Relaxed structures: P63mc BeO(10-10) on R-3m RbTmS2(10-14)

6 cells of BeO(10-10) on 2 of RbTmS2(10-14), with [1-210] along [1-210]; the film is strained by +1.8% and −1.3% in the plane and +0.1% along its normal. The learned potential PET-MAD placed the film on the substrate, for up to three pairs of terminations. DFT then relaxed up to 6 Å on each side of the interface, with the rest of the substrate held and the rest of the film rigid, and the same atoms of each slab alone.

The interface (84 Be, 84 O, 14 Rb, 28 S and 14 Tm atoms), relaxed in r2SCAN+rVV10:
224
Lattice="7.9634 0 0 0 8.8867 0 0 0 50.4" pbc="T T F"
Rb 0.005 6.9 7.641
Rb 3.987 6.9 7.641
S 1.992 0.661 7.699
S 5.974 0.661 7.699
Tm 0 2.396 8.145
Tm 3.982 2.396 8.145
S 1.991 4.309 8.133
S 5.972 4.309 8.133
S 0 2.485 10.794
S 3.982 2.485 10.794
Tm 1.99 4.403 10.899
Tm 5.972 4.403 10.899
Rb 1.993 8.766 10.892
Rb 5.974 8.766 10.892
S -0.001 6.242 11.109
S 3.981 6.242 11.109
S 1.991 4.356 13.685
S 5.973 4.356 13.685
Rb 0 1.751 13.917
Rb 3.982 1.751 13.917
Tm 0 6.194 13.917
Tm 3.982 6.194 13.917
S 1.991 8.032 14.149
S 5.973 8.032 14.149
S 0 6.14 16.636
S 3.982 6.14 16.636
Rb 1.991 3.535 16.868
Rb 5.973 3.535 16.868
Tm 1.991 7.978 16.868
Tm 5.973 7.978 16.868
S 0 0.929 17.1
S 3.982 0.929 17.1
S 1.991 7.924 19.587
S 5.973 7.924 19.587
Tm 0 0.875 19.819
Tm 3.982 0.875 19.819
Rb 0 5.319 19.819
Rb 3.982 5.319 19.819
S 1.991 2.713 20.051
S 5.973 2.713 20.051
S 0.001 0.823 22.523
S 3.983 0.838 22.505
Tm 1.97 2.656 22.792
Tm 5.997 2.656 22.792
Rb 1.969 7.087 22.764
Rb 5.998 7.087 22.765
S 3.984 4.475 23.029
S 0.002 4.459 23.127
Rb 3.984 0.007 25.529
Rb 0.004 0.025 25.631
S 1.998 2.568 25.595
S 5.972 2.568 25.595
Tm 3.986 4.483 25.709
S 1.963 6.305 25.918
S 6.008 6.306 25.918
Tm 0.004 4.452 25.975
O 3.989 4.114 27.968
Be 1.393 6.981 28.011
Be 6.585 6.981 28.012
Be 1.362 2.551 28.086
Be 6.616 2.551 28.088
O 1.28 4.119 28.052
O 6.698 4.119 28.051
O 1.341 8.548 28.074
O 3.989 8.528 28.139
O 6.637 8.548 28.075
Be 3.989 2.578 28.26
Be 3.989 7.022 28.317
Be 0.007 0.194 28.739
O 0.007 1.911 28.687
Be 2.626 4.7 28.735
Be 5.352 4.7 28.735
O 0.007 6.355 28.713
Be 2.643 0.209 28.757
Be 5.335 0.209 28.758
O 2.667 1.926 28.774
O 5.311 1.926 28.774
Be 0.007 4.703 28.829
O 2.67 6.34 28.835
O 5.308 6.34 28.836
Be 0.007 2.47 30.332
O 2.664 4.131 30.331
O 5.314 4.131 30.331
Be 0.007 6.928 30.313
Be 2.652 2.473 30.374
Be 5.326 2.473 30.374
O 0.007 4.135 30.368
Be 2.647 6.922 30.387
Be 5.331 6.922 30.388
O 0.007 8.583 30.358
O 2.657 8.581 30.378
O 5.321 8.581 30.379
Be 1.329 0.234 31.119
Be 3.989 0.236 31.123
Be 6.649 0.234 31.119
O 1.327 1.919 31.115
O 3.989 1.921 31.125
O 6.652 1.919 31.115
Be 1.337 4.689 31.125
Be 3.989 4.689 31.113
Be 6.641 4.689 31.125
O 1.323 6.355 31.126
O 3.989 6.357 31.142
O 6.655 6.355 31.126
Be 1.334 2.47 32.677
Be 3.989 2.47 32.677
Be 6.643 2.47 32.677
O 1.335 4.137 32.674
O 3.989 4.137 32.674
O 6.644 4.137 32.674
Be 1.334 6.914 32.677
Be 3.989 6.914 32.677
Be 6.643 6.914 32.677
O 1.335 8.58 32.674
O 3.989 8.58 32.674
O 6.644 8.58 32.674
Be 0.007 0.249 33.455
Be 2.662 0.249 33.455
Be 5.316 0.249 33.455
O 0.007 1.915 33.459
O 2.662 1.915 33.459
O 5.316 1.915 33.459
Be 0.007 4.692 33.455
Be 2.662 4.692 33.455
Be 5.316 4.692 33.455
O 0.007 6.359 33.459
O 2.662 6.359 33.459
O 5.316 6.359 33.459
Be 0.007 2.47 35.007
Be 2.662 2.47 35.007
Be 5.316 2.47 35.007
O 0.007 4.137 35.004
O 2.662 4.137 35.004
O 5.316 4.137 35.004
Be 0.007 6.914 35.007
Be 2.662 6.914 35.007
Be 5.316 6.914 35.007
O 0.007 8.58 35.004
O 2.662 8.58 35.004
O 5.316 8.58 35.004
Be 1.335 0.249 35.785
Be 3.989 0.249 35.785
Be 6.643 0.249 35.785
O 1.335 1.915 35.789
O 3.989 1.915 35.789
O 6.644 1.915 35.789
Be 1.335 4.692 35.785
Be 3.989 4.692 35.785
Be 6.643 4.692 35.785
O 1.335 6.359 35.789
O 3.989 6.359 35.789
O 6.644 6.359 35.789
Be 1.334 2.47 37.337
Be 3.989 2.47 37.337
Be 6.643 2.47 37.337
O 1.335 4.137 37.333
O 3.989 4.137 37.333
O 6.644 4.137 37.333
Be 1.334 6.914 37.337
Be 3.989 6.914 37.337
Be 6.643 6.914 37.337
O 1.335 8.58 37.333
O 3.989 8.58 37.333
O 6.644 8.58 37.333
Be 0.007 0.249 38.115
Be 2.662 0.249 38.115
Be 5.316 0.249 38.115
O 0.007 1.915 38.118
O 2.662 1.915 38.118
O 5.316 1.915 38.118
Be 0.007 4.692 38.115
Be 2.662 4.692 38.115
Be 5.316 4.692 38.115
O 0.007 6.359 38.118
O 2.662 6.359 38.118
O 5.316 6.359 38.118
Be 0.006 2.456 39.674
Be 2.661 2.456 39.674
Be 5.315 2.456 39.674
O 0.007 4.134 39.665
O 2.662 4.134 39.665
O 5.316 4.134 39.665
Be 0.006 6.9 39.674
Be 2.661 6.9 39.674
Be 5.315 6.9 39.674
O 0.007 8.577 39.665
O 2.662 8.577 39.665
O 5.316 8.577 39.665
Be 1.334 0.263 40.396
Be 3.989 0.263 40.396
Be 6.643 0.263 40.396
O 1.333 1.909 40.43
O 3.988 1.909 40.43
O 6.642 1.909 40.43
Be 1.334 4.706 40.396
Be 3.989 4.706 40.396
Be 6.643 4.706 40.396
O 1.333 6.352 40.43
O 3.988 6.352 40.43
O 6.642 6.352 40.43
O 1.333 4.132 42.022
O 3.988 4.132 42.022
O 6.642 4.132 42.022
O 1.333 8.575 42.022
O 3.988 8.575 42.022
O 6.642 8.575 42.022
Be 1.333 2.453 42.085
Be 3.988 2.453 42.085
Be 6.642 2.453 42.085
Be 1.333 6.896 42.085
Be 3.988 6.896 42.085
Be 6.642 6.896 42.085
Be 0.006 0.396 42.496
Be 2.66 0.396 42.496
Be 5.315 0.396 42.496
Be 0.006 4.84 42.496
Be 2.66 4.84 42.496
Be 5.315 4.84 42.496
O 0.006 1.883 42.719
O 2.66 1.883 42.719
O 5.315 1.883 42.719
O 0.006 6.326 42.719
O 2.66 6.326 42.719
O 5.315 6.326 42.719

The strained slab of P63mc BeO(10-10) alone (84 Be and 84 O atoms), relaxed in r2SCAN+rVV10:
168
Lattice="7.9634 0 0 0 8.8867 0 0 0 28" pbc="T T F"
O 1.336 4.116 6.666
O 3.991 4.116 6.667
O 6.645 4.116 6.667
O 1.336 8.559 6.667
O 3.991 8.559 6.667
O 6.645 8.56 6.667
Be 1.336 2.631 6.881
Be 3.991 2.631 6.881
Be 6.645 2.631 6.881
Be 1.336 7.075 6.881
Be 3.991 7.075 6.881
Be 6.645 7.075 6.881
Be 0.009 0.245 7.294
Be 2.663 0.245 7.293
Be 5.318 0.244 7.293
Be 0.009 4.688 7.294
Be 2.663 4.688 7.293
Be 5.318 4.688 7.293
O 0.009 1.928 7.36
O 2.663 1.928 7.36
O 5.318 1.928 7.36
O 0.009 6.371 7.36
O 2.663 6.371 7.36
O 5.318 6.371 7.36
Be 0.009 2.495 8.991
Be 2.664 2.495 8.991
Be 5.318 2.495 8.991
O 0.009 4.143 8.962
O 2.664 4.143 8.962
O 5.318 4.143 8.962
Be 0.01 6.938 8.99
Be 2.664 6.938 8.991
Be 5.318 6.938 8.991
O 0.009 8.586 8.962
O 2.664 8.586 8.961
O 5.318 8.586 8.962
Be 1.337 0.243 9.717
Be 3.991 0.243 9.717
Be 6.646 0.243 9.717
O 1.337 1.925 9.727
O 3.991 1.925 9.727
O 6.645 1.925 9.727
Be 1.337 4.687 9.717
Be 3.991 4.687 9.717
Be 6.646 4.687 9.717
O 1.337 6.369 9.727
O 3.991 6.369 9.727
O 6.646 6.369 9.727
Be 1.337 2.481 11.282
Be 3.991 2.481 11.282
Be 6.646 2.481 11.282
O 1.337 4.147 11.278
O 3.992 4.147 11.278
O 6.646 4.147 11.278
Be 1.337 6.924 11.282
Be 3.991 6.924 11.282
Be 6.646 6.924 11.282
O 1.337 8.591 11.278
O 3.992 8.591 11.278
O 6.646 8.591 11.278
Be 0.01 0.259 12.06
Be 2.664 0.259 12.06
Be 5.319 0.259 12.06
O 0.01 1.926 12.063
O 2.664 1.926 12.063
O 5.319 1.926 12.063
Be 0.01 4.702 12.06
Be 2.664 4.702 12.06
Be 5.319 4.702 12.06
O 0.01 6.369 12.063
O 2.664 6.369 12.063
O 5.319 6.369 12.063
Be 0.01 2.481 13.611
Be 2.664 2.481 13.611
Be 5.319 2.481 13.611
O 0.01 4.147 13.608
O 2.664 4.147 13.608
O 5.319 4.147 13.608
Be 0.01 6.924 13.611
Be 2.664 6.924 13.611
Be 5.319 6.924 13.611
O 0.01 8.591 13.608
O 2.664 8.591 13.608
O 5.319 8.591 13.608
Be 1.337 0.259 14.389
Be 3.991 0.259 14.389
Be 6.646 0.259 14.389
O 1.337 1.926 14.393
O 3.992 1.926 14.393
O 6.646 1.926 14.393
Be 1.337 4.702 14.389
Be 3.991 4.702 14.389
Be 6.646 4.702 14.389
O 1.337 6.369 14.393
O 3.992 6.369 14.393
O 6.646 6.369 14.393
Be 1.337 2.481 15.941
Be 3.991 2.481 15.941
Be 6.646 2.481 15.941
O 1.337 4.147 15.937
O 3.992 4.147 15.937
O 6.646 4.147 15.937
Be 1.337 6.924 15.941
Be 3.991 6.924 15.941
Be 6.646 6.924 15.941
O 1.337 8.591 15.937
O 3.992 8.591 15.937
O 6.646 8.591 15.937
Be 0.01 0.259 16.719
Be 2.664 0.259 16.719
Be 5.319 0.259 16.719
O 0.01 1.926 16.723
O 2.664 1.926 16.723
O 5.319 1.926 16.723
Be 0.01 4.702 16.719
Be 2.664 4.702 16.719
Be 5.319 4.702 16.719
O 0.01 6.369 16.723
O 2.664 6.369 16.723
O 5.319 6.369 16.723
Be 0.009 2.467 18.278
Be 2.663 2.467 18.278
Be 5.318 2.467 18.278
O 0.01 4.144 18.269
O 2.664 4.144 18.269
O 5.319 4.144 18.269
Be 0.009 6.91 18.278
Be 2.663 6.91 18.278
Be 5.318 6.91 18.278
O 0.01 8.588 18.269
O 2.664 8.588 18.269
O 5.319 8.588 18.269
Be 1.337 0.273 19
Be 3.991 0.273 19
Be 6.646 0.273 19
O 1.336 1.919 19.034
O 3.99 1.919 19.034
O 6.645 1.919 19.034
Be 1.337 4.717 19
Be 3.991 4.717 19
Be 6.646 4.717 19
O 1.336 6.362 19.034
O 3.99 6.362 19.034
O 6.645 6.362 19.034
O 1.336 4.143 20.627
O 3.99 4.143 20.627
O 6.645 4.143 20.627
O 1.336 8.586 20.627
O 3.99 8.586 20.627
O 6.645 8.586 20.627
Be 1.336 2.463 20.689
Be 3.99 2.463 20.689
Be 6.645 2.463 20.689
Be 1.336 6.906 20.689
Be 3.99 6.906 20.689
Be 6.645 6.906 20.689
Be 0.008 0.407 21.1
Be 2.663 0.407 21.1
Be 5.317 0.407 21.1
Be 0.008 4.85 21.1
Be 2.663 4.85 21.1
Be 5.317 4.85 21.1
O 0.009 1.893 21.323
O 2.663 1.893 21.323
O 5.317 1.893 21.323
O 0.009 6.336 21.323
O 2.663 6.336 21.323
O 5.317 6.336 21.323
